Relaxed structures: I41/amd Sn(101) on P42/mnm IrO2(100)

3 cells of Sn(101) on 4 of IrO2(100), with [10-1] along [001]; the film is strained by +2.1% and −5.0% in the plane and +2.6% along its normal. The learned potential PET-MAD placed the film on the substrate, for up to three pairs of terminations. DFT then relaxed up to 6 Å on each side of the interface, with the rest of the substrate held and the rest of the film rigid, and the same atoms of each slab alone.

The interface (Ir24O48Sn30), relaxed in r2SCAN+rVV10:
102
Lattice="-6.3177 0 0 -3.1588 -8.9403 0 0 0 40.32" pbc="T T F"
O -6.319 -7.278 6.832
O -3.161 -7.278 6.832
O -6.319 -2.808 6.832
O -3.161 -2.808 6.832
Ir -7.901 -6.741 7.834
Ir -4.742 -6.741 7.834
Ir -4.742 -2.271 7.834
Ir -1.583 -2.271 7.834
O -6.321 -5.817 8.684
O -3.162 -5.817 8.684
O -6.321 -1.347 8.684
O -3.162 -1.347 8.684
O -7.897 -8.05 9.233
O -4.738 -8.05 9.233
O -4.738 -3.579 9.233
O -1.579 -3.579 9.233
Ir -6.317 -8.931 10.076
Ir -3.158 -8.931 10.076
Ir -6.317 -4.461 10.076
Ir -3.158 -4.461 10.076
O -7.897 -5.327 10.947
O -4.738 -5.327 10.947
O -4.738 -0.857 10.947
O -1.579 -0.857 10.947
O -6.318 -7.562 11.467
O -3.159 -7.562 11.467
O -6.318 -3.092 11.467
O -3.159 -3.092 11.467
Ir -7.897 -6.705 12.334
Ir -4.738 -6.705 12.334
Ir -4.738 -2.235 12.334
Ir -1.579 -2.235 12.334
O -6.318 -5.85 13.188
O -3.159 -5.85 13.188
O -6.318 -1.38 13.188
O -3.159 -1.38 13.188
O -7.897 -8.085 13.714
O -4.738 -8.085 13.714
O -4.738 -3.615 13.714
O -1.579 -3.615 13.714
Ir -6.318 -8.937 14.571
Ir -3.16 -8.937 14.571
Ir -6.318 -4.466 14.572
Ir -3.159 -4.466 14.572
O -7.898 -5.323 15.423
O -4.739 -5.323 15.422
O -4.739 -0.855 15.42
O -1.581 -0.854 15.421
O -6.318 -7.554 15.948
O -3.158 -7.554 15.948
O -6.319 -3.084 15.952
O -3.159 -3.084 15.953
Ir -7.897 -6.692 16.806
Ir -4.738 -6.692 16.805
Ir -4.739 -2.22 16.809
Ir -1.58 -2.218 16.808
O -6.315 -5.851 17.662
O -3.16 -5.853 17.663
O -6.318 -1.371 17.661
O -3.16 -1.371 17.66
O -7.898 -8.048 18.199
O -4.739 -8.043 18.203
O -4.738 -3.558 18.217
O -1.581 -3.565 18.208
Ir -6.317 -8.89 19.124
Ir -3.16 -8.892 19.123
Ir -6.319 -4.423 19.122
Ir -3.159 -4.424 19.122
O -7.897 -5.47 19.886
O -4.739 -5.463 19.899
O -4.739 -0.999 19.893
O -1.58 -0.993 19.881
Sn -7.895 -7.346 20.788
Sn -4.734 -7.348 20.802
Sn -4.738 -2.879 20.803
Sn -1.58 -2.877 20.782
Sn -1.569 -0.796 23.106
Sn -4.695 -5.387 23.242
Sn -4.777 -0.711 23.195
Sn -7.912 -5.473 23.269
Sn -6.298 -7.563 24.844
Sn -3.17 -7.523 25.092
Sn -4.684 -2.993 25.08
Sn -1.514 -2.984 25.076
Sn -7.421 -7.456 27.599
Sn -4.263 -4.476 27.599
Sn -1.104 -1.495 27.599
Sn -4.442 -7.456 28.08
Sn -7.601 -4.476 28.08
Sn -4.442 -1.496 28.08
Sn -2.677 -7.461 30.648
Sn -5.836 -4.481 30.648
Sn -2.677 -1.5 30.648
Sn -5.968 -7.459 30.815
Sn -2.81 -4.479 30.815
Sn -5.968 -1.499 30.815
Sn -4.249 -7.455 33.364
Sn -7.408 -4.475 33.364
Sn -4.249 -1.495 33.364
Sn -7.426 -7.454 33.568
Sn -4.267 -4.474 33.568
Sn -1.108 -1.494 33.568

The strained slab of I41/amd Sn(101) alone (Sn30), relaxed in r2SCAN+rVV10:
30
Lattice="-6.3177 0 0 -3.1588 -8.9403 0 0 0 25.6" pbc="T T F"
Sn -4.463 -7.337 7.125
Sn -7.622 -4.356 7.124
Sn -4.462 -1.376 7.125
Sn -7.666 -7.339 7.231
Sn -4.507 -4.36 7.232
Sn -1.348 -1.38 7.23
Sn -6 -7.34 9.843
Sn -2.841 -4.359 9.844
Sn -6.001 -1.379 9.843
Sn -2.927 -7.332 9.991
Sn -6.085 -4.351 9.991
Sn -2.927 -1.371 9.99
Sn -7.506 -7.333 12.552
Sn -4.347 -4.353 12.552
Sn -1.188 -1.372 12.552
Sn -4.527 -7.333 13.033
Sn -7.685 -4.353 13.033
Sn -4.527 -1.373 13.033
Sn -2.762 -7.338 15.6
Sn -5.921 -4.358 15.6
Sn -2.762 -1.377 15.6
Sn -6.053 -7.336 15.768
Sn -2.894 -4.356 15.768
Sn -6.053 -1.376 15.768
Sn -4.334 -7.332 18.316
Sn -7.492 -4.352 18.316
Sn -4.334 -1.372 18.316
Sn -7.51 -7.331 18.52
Sn -4.351 -4.351 18.52
Sn -1.192 -1.371 18.52
